Relaxed structures from a DFT study of CH adsorbed on Mo(110) precovered with 10.7 O per nm²

They can include metastable forms and reference structures, such as a clean host or a free molecule. Learned potentials proposed many of the starting structures, and made any amorphous part.

A slab (CHMo64O12), relaxed in rev-vdW-DF2 with the first 32 atoms held:
78
Lattice="10.9074 0 0 -3.6358 10.2836 0 0 0 22.5" pbc="T T F"
Mo 0 0 6
Mo 2.727 0 6
Mo 5.454 0 6
Mo 8.181 0 6
Mo -0.909 2.571 6
Mo 1.818 2.571 6
Mo 4.545 2.571 6
Mo 7.272 2.571 6
Mo -1.818 5.142 6
Mo 0.909 5.142 6
Mo 3.636 5.142 6
Mo 6.363 5.142 6
Mo -2.727 7.713 6
Mo 0 7.713 6
Mo 2.727 7.713 6
Mo 5.454 7.713 6
Mo 0.909 1.285 8.226
Mo 3.636 1.285 8.226
Mo 6.363 1.285 8.226
Mo 9.089 1.285 8.226
Mo 0 3.856 8.226
Mo 2.727 3.856 8.226
Mo 5.454 3.856 8.226
Mo 8.181 3.856 8.226
Mo -0.909 6.427 8.226
Mo 1.818 6.427 8.226
Mo 4.545 6.427 8.226
Mo 7.272 6.427 8.226
Mo -1.818 8.998 8.226
Mo 0.909 8.998 8.226
Mo 3.636 8.998 8.226
Mo 6.363 8.998 8.226
Mo 5.46 7.704 10.442
Mo -0.965 10.281 10.446
Mo 1.785 10.277 10.432
Mo 10.866 0.006 10.475
Mo -0.853 2.54 10.501
Mo 4.583 2.545 10.456
Mo 7.321 2.548 10.47
Mo 1.868 2.555 10.457
Mo -1.734 5.15 10.463
Mo 1.002 5.138 10.467
Mo 3.72 5.134 10.467
Mo 6.437 5.133 10.468
Mo -2.715 7.709 10.475
Mo 0.022 7.722 10.484
Mo 2.746 7.718 10.484
Mo 4.518 10.282 10.489
Mo 3.293 1.187 12.676
Mo 6.038 1.183 12.674
Mo 0.454 3.832 12.706
Mo 3.147 3.875 12.7
Mo 5.881 3.861 12.689
Mo 8.577 3.885 12.653
Mo -0.766 6.348 12.724
Mo 1.967 6.347 12.729
Mo 4.707 6.37 12.723
Mo 7.416 6.374 12.734
Mo -1.893 8.919 12.668
Mo 0.796 8.93 12.672
Mo 3.509 8.933 12.68
Mo 6.257 8.853 12.67
Mo 0.55 1.135 12.811
Mo 8.682 1.246 12.849
O 4.622 2.459 13.633
C 1.862 2.497 13.695
O 7.293 2.484 13.692
O 9.932 2.75 13.714
O 10.05 0.203 13.862
O 0.575 5.436 13.923
O 3.315 5.437 13.936
O 6.04 5.431 13.926
O 8.76 5.445 13.93
O -0.561 8.032 13.882
O 2.137 8.043 13.879
O 4.825 8.044 13.902
O 7.652 8.047 13.889
H 1.9 2.491 14.806

A slab (CHMo64O12), relaxed in rev-vdW-DF2 with the first 32 atoms held:
78
Lattice="10.9074 0 0 -3.6358 10.2836 0 0 0 22.5" pbc="T T F"
Mo 0 0 6
Mo 2.727 0 6
Mo 5.454 0 6
Mo 8.181 0 6
Mo -0.909 2.571 6
Mo 1.818 2.571 6
Mo 4.545 2.571 6
Mo 7.272 2.571 6
Mo -1.818 5.142 6
Mo 0.909 5.142 6
Mo 3.636 5.142 6
Mo 6.363 5.142 6
Mo -2.727 7.713 6
Mo 0 7.713 6
Mo 2.727 7.713 6
Mo 5.454 7.713 6
Mo 0.909 1.285 8.226
Mo 3.636 1.285 8.226
Mo 6.363 1.285 8.226
Mo 9.089 1.285 8.226
Mo 0 3.856 8.226
Mo 2.727 3.856 8.226
Mo 5.454 3.856 8.226
Mo 8.181 3.856 8.226
Mo -0.909 6.427 8.226
Mo 1.818 6.427 8.226
Mo 4.545 6.427 8.226
Mo 7.272 6.427 8.226
Mo -1.818 8.998 8.226
Mo 0.909 8.998 8.226
Mo 3.636 8.998 8.226
Mo 6.363 8.998 8.226
Mo 2.729 0.002 10.443
Mo 4.555 2.579 10.433
Mo 3.653 5.171 10.444
Mo -0.846 2.526 10.509
Mo 7.288 2.54 10.488
Mo 1.869 2.556 10.456
Mo -1.78 5.097 10.489
Mo 0.959 5.111 10.487
Mo 6.381 5.13 10.468
Mo 0.013 7.716 10.488
Mo 2.745 7.709 10.459
Mo 5.45 7.711 10.471
Mo 8.188 7.682 10.462
Mo -3.617 10.241 10.463
Mo 1.818 10.276 10.467
Mo 4.561 10.266 10.482
Mo 5.571 3.898 12.644
Mo -0.866 6.256 12.641
Mo 0.911 9.035 12.601
Mo 0.932 0.982 12.683
Mo 9.189 1.207 12.748
Mo 3.634 1.402 12.655
Mo 6.396 1.353 12.667
Mo 8.317 3.771 12.733
Mo 2.957 3.985 12.678
Mo 7.328 6.315 12.725
Mo 1.823 6.458 12.736
Mo 4.627 6.456 12.712
Mo 6.401 8.856 12.716
Mo 0.258 3.634 12.769
Mo -1.804 8.71 12.782
Mo 3.629 9.042 12.751
C 1.931 2.496 13.741
O -0.534 9.981 13.718
O 0.462 5.391 13.846
O 10.486 0.216 13.929
O 7.678 0.408 13.883
O 9.66 2.849 13.903
O 6.814 2.931 13.875
O 8.688 5.411 13.895
O 3.201 5.524 13.909
O 5.901 5.451 13.909
O 2.136 8.146 13.874
O 4.944 8.088 13.933
O 7.74 7.929 13.953
H 1.933 2.433 14.848

A slab (CHMo64O12), relaxed in rev-vdW-DF2 with the first 32 atoms held:
78
Lattice="10.9074 0 0 -3.6358 10.2836 0 0 0 22.5" pbc="T T F"
Mo 0 0 6
Mo 2.727 0 6
Mo 5.454 0 6
Mo 8.181 0 6
Mo -0.909 2.571 6
Mo 1.818 2.571 6
Mo 4.545 2.571 6
Mo 7.272 2.571 6
Mo -1.818 5.142 6
Mo 0.909 5.142 6
Mo 3.636 5.142 6
Mo 6.363 5.142 6
Mo -2.727 7.713 6
Mo 0 7.713 6
Mo 2.727 7.713 6
Mo 5.454 7.713 6
Mo 0.909 1.285 8.226
Mo 3.636 1.285 8.226
Mo 6.363 1.285 8.226
Mo 9.089 1.285 8.226
Mo 0 3.856 8.226
Mo 2.727 3.856 8.226
Mo 5.454 3.856 8.226
Mo 8.181 3.856 8.226
Mo -0.909 6.427 8.226
Mo 1.818 6.427 8.226
Mo 4.545 6.427 8.226
Mo 7.272 6.427 8.226
Mo -1.818 8.998 8.226
Mo 0.909 8.998 8.226
Mo 3.636 8.998 8.226
Mo 6.363 8.998 8.226
Mo 7.339 2.575 10.434
Mo 0.006 7.705 10.443
Mo 7.24 10.267 10.425
Mo 2.707 0.001 10.489
Mo 5.434 0.011 10.475
Mo 8.143 0.016 10.514
Mo -0.861 2.536 10.488
Mo 1.88 2.538 10.46
Mo 4.604 2.534 10.492
Mo 0.983 5.116 10.48
Mo 3.711 5.138 10.465
Mo 6.433 5.147 10.45
Mo -1.748 5.151 10.452
Mo -2.717 7.708 10.465
Mo 2.739 7.703 10.483
Mo 5.451 7.712 10.455
Mo 5.857 3.865 12.647
Mo 0.61 1.07 12.666
Mo 0.346 3.795 12.662
Mo 3.094 3.879 12.667
Mo 8.54 3.924 12.651
Mo 1.933 6.346 12.742
Mo -0.773 6.378 12.716
Mo 4.685 6.371 12.73
Mo 7.394 6.389 12.721
Mo -1.899 8.894 12.663
Mo 0.821 8.861 12.665
Mo 3.547 8.909 12.68
Mo 6.262 8.874 12.664
Mo 5.977 1.195 12.813
Mo 8.692 1.302 12.819
Mo 3.209 1.259 12.869
O 7.316 2.506 13.672
C 1.721 2.552 13.723
O 4.537 2.715 13.709
O 10.058 0.33 13.828
O 4.601 0.2 13.857
O 0.531 5.388 13.89
O 3.295 5.447 13.934
O 6.025 5.447 13.909
O 8.747 5.445 13.916
O -0.589 8.04 13.909
O 2.187 8.024 13.887
O 4.848 8.047 13.912
O 7.637 8.056 13.893
H 1.727 2.57 14.833

A slab (CHMo64O12), relaxed in rev-vdW-DF2 with the first 32 atoms held:
78
Lattice="10.9074 0 0 -3.6358 10.2836 0 0 0 22.5" pbc="T T F"
Mo 0 0 6
Mo 2.727 0 6
Mo 5.454 0 6
Mo 8.181 0 6
Mo -0.909 2.571 6
Mo 1.818 2.571 6
Mo 4.545 2.571 6
Mo 7.272 2.571 6
Mo -1.818 5.142 6
Mo 0.909 5.142 6
Mo 3.636 5.142 6
Mo 6.363 5.142 6
Mo -2.727 7.713 6
Mo 0 7.713 6
Mo 2.727 7.713 6
Mo 5.454 7.713 6
Mo 0.909 1.285 8.226
Mo 3.636 1.285 8.226
Mo 6.363 1.285 8.226
Mo 9.089 1.285 8.226
Mo 0 3.856 8.226
Mo 2.727 3.856 8.226
Mo 5.454 3.856 8.226
Mo 8.181 3.856 8.226
Mo -0.909 6.427 8.226
Mo 1.818 6.427 8.226
Mo 4.545 6.427 8.226
Mo 7.272 6.427 8.226
Mo -1.818 8.998 8.226
Mo 0.909 8.998 8.226
Mo 3.636 8.998 8.226
Mo 6.363 8.998 8.226
Mo 4.543 2.537 10.41
Mo 7.302 2.553 10.447
Mo 6.376 5.124 10.436
Mo -2.698 7.723 10.445
Mo 0.004 0.003 10.482
Mo -0.889 2.557 10.465
Mo 1.816 2.563 10.468
Mo -1.797 5.129 10.467
Mo 0.952 5.111 10.488
Mo 3.672 5.11 10.482
Mo 0.037 7.702 10.478
Mo 2.782 7.678 10.509
Mo 5.497 7.681 10.496
Mo -0.897 10.278 10.482
Mo 1.849 10.268 10.478
Mo 4.573 10.266 10.484
Mo 5.511 3.696 12.597
Mo 8.161 3.867 12.6
Mo -0.741 6.448 12.641
Mo 3.658 1.197 12.651
Mo 6.331 1.186 12.669
Mo 0.934 1.251 12.729
Mo 2.828 3.733 12.714
Mo -0.003 3.855 12.743
Mo 1.995 6.353 12.737
Mo 7.485 6.475 12.701
Mo 1.009 8.908 12.733
Mo 3.745 8.892 12.735
Mo -1.722 8.977 12.719
Mo 6.453 8.973 12.729
Mo 9.056 1.288 12.754
Mo 4.781 6.288 12.785
C 6.47 5.051 13.829
O 2.29 0.345 13.895
O 4.962 0.302 13.881
O 7.654 0.322 13.888
O 10.413 0.347 13.901
O 1.387 2.902 13.876
O 9.412 2.993 13.881
O 3.332 5.356 13.882
O 0.484 5.483 13.874
O -0.422 8.011 13.899
O 2.328 7.979 13.92
O 5.077 7.965 13.905
O 7.803 8.018 13.924
H 6.478 5.016 14.934

A slab (CHMo64O12), relaxed in rev-vdW-DF2 with the first 32 atoms held:
78
Lattice="10.9074 0 0 -3.6358 10.2836 0 0 0 22.5" pbc="T T F"
Mo 0 0 6
Mo 2.727 0 6
Mo 5.454 0 6
Mo 8.181 0 6
Mo -0.909 2.571 6
Mo 1.818 2.571 6
Mo 4.545 2.571 6
Mo 7.272 2.571 6
Mo -1.818 5.142 6
Mo 0.909 5.142 6
Mo 3.636 5.142 6
Mo 6.363 5.142 6
Mo -2.727 7.713 6
Mo 0 7.713 6
Mo 2.727 7.713 6
Mo 5.454 7.713 6
Mo 0.909 1.285 8.226
Mo 3.636 1.285 8.226
Mo 6.363 1.285 8.226
Mo 9.089 1.285 8.226
Mo 0 3.856 8.226
Mo 2.727 3.856 8.226
Mo 5.454 3.856 8.226
Mo 8.181 3.856 8.226
Mo -0.909 6.427 8.226
Mo 1.818 6.427 8.226
Mo 4.545 6.427 8.226
Mo 7.272 6.427 8.226
Mo -1.818 8.998 8.226
Mo 0.909 8.998 8.226
Mo 3.636 8.998 8.226
Mo 6.363 8.998 8.226
Mo 10.857 0.001 10.449
Mo 3.716 5.147 10.45
Mo 6.441 5.159 10.45
Mo 0.017 7.698 10.44
Mo 2.677 0.002 10.511
Mo 4.585 2.538 10.496
Mo -0.87 2.556 10.473
Mo 1.841 2.565 10.477
Mo 7.319 2.552 10.462
Mo -1.742 5.138 10.46
Mo 0.986 5.134 10.477
Mo -2.721 7.734 10.469
Mo 2.734 7.708 10.482
Mo 5.457 7.727 10.462
Mo 1.783 10.278 10.478
Mo 4.504 10.264 10.454
Mo 7.389 6.354 12.649
Mo -1.908 8.957 12.604
Mo 0.601 1.159 12.708
Mo 8.668 1.222 12.661
Mo 0.394 3.851 12.706
Mo 3.113 3.914 12.669
Mo 5.884 3.862 12.667
Mo 8.604 3.856 12.694
Mo -0.822 6.41 12.724
Mo 1.936 6.368 12.739
Mo 4.673 6.365 12.704
Mo 0.819 8.885 12.671
Mo 3.571 8.925 12.675
Mo 6.016 1.189 12.816
Mo 3.258 1.292 12.828
Mo 6.25 8.919 12.785
O 7.29 2.498 13.689
O 9.949 2.518 13.665
C 1.821 2.574 13.732
O 4.56 2.737 13.703
O 4.612 0.223 13.863
O 0.533 5.477 13.923
O 3.299 5.468 13.943
O 6.041 5.469 13.884
O 8.689 5.476 13.902
O 4.911 8.006 13.917
O -0.649 8.092 13.899
O 2.2 8.063 13.882
O -3.311 9.827 13.907
H 1.785 2.582 14.841

A slab (Mo64O12), relaxed in rev-vdW-DF2 with the first 32 atoms held:
76
Lattice="10.9074 0 0 -3.6358 10.2836 0 0 0 22.5" pbc="T T F"
Mo 0 0 6
Mo 2.727 0 6
Mo 5.454 0 6
Mo 8.181 0 6
Mo -0.909 2.571 6
Mo 1.818 2.571 6
Mo 4.545 2.571 6
Mo 7.272 2.571 6
Mo -1.818 5.142 6
Mo 0.909 5.142 6
Mo 3.636 5.142 6
Mo 6.363 5.142 6
Mo -2.727 7.713 6
Mo 0 7.713 6
Mo 2.727 7.713 6
Mo 5.454 7.713 6
Mo 0.909 1.285 8.226
Mo 3.636 1.285 8.226
Mo 6.363 1.285 8.226
Mo 9.089 1.285 8.226
Mo 0 3.856 8.226
Mo 2.727 3.856 8.226
Mo 5.454 3.856 8.226
Mo 8.181 3.856 8.226
Mo -0.909 6.427 8.226
Mo 1.818 6.427 8.226
Mo 4.545 6.427 8.226
Mo 7.272 6.427 8.226
Mo -1.818 8.998 8.226
Mo 0.909 8.998 8.226
Mo 3.636 8.998 8.226
Mo 6.363 8.998 8.226
Mo 2.755 0.001 10.44
Mo 4.576 2.566 10.415
Mo -0.867 2.542 10.491
Mo 7.29 2.546 10.483
Mo 1.863 2.55 10.451
Mo -1.788 5.116 10.492
Mo 0.945 5.11 10.474
Mo 3.637 5.135 10.476
Mo 6.375 5.133 10.481
Mo -2.71 7.698 10.468
Mo 0.023 7.701 10.462
Mo 2.744 7.696 10.462
Mo 5.457 7.706 10.486
Mo -3.591 10.264 10.502
Mo 1.839 10.263 10.459
Mo 4.569 10.264 10.483
Mo 3.711 1.277 12.646
Mo 2.889 3.801 12.643
Mo -0.852 6.295 12.649
Mo 0.935 8.961 12.566
Mo 1.036 1.17 12.683
Mo 9.197 1.212 12.732
Mo 6.405 1.335 12.676
Mo 0.167 3.672 12.735
Mo 8.298 3.785 12.729
Mo 5.556 3.866 12.654
Mo 4.612 6.434 12.724
Mo 7.344 6.351 12.736
Mo -1.752 8.798 12.719
Mo 6.431 8.899 12.736
Mo 1.826 6.423 12.751
Mo 3.638 9.031 12.76
O 2.53 0.142 13.807
O 0.48 5.359 13.849
O 3.18 5.384 13.843
O 10.563 0.296 13.874
O 7.692 0.392 13.893
O 6.82 2.935 13.88
O 9.644 2.854 13.906
O 8.697 5.435 13.893
O 5.907 5.45 13.896
O 7.778 7.971 13.935
O 2.153 8.111 13.882
O 4.974 8.083 13.92
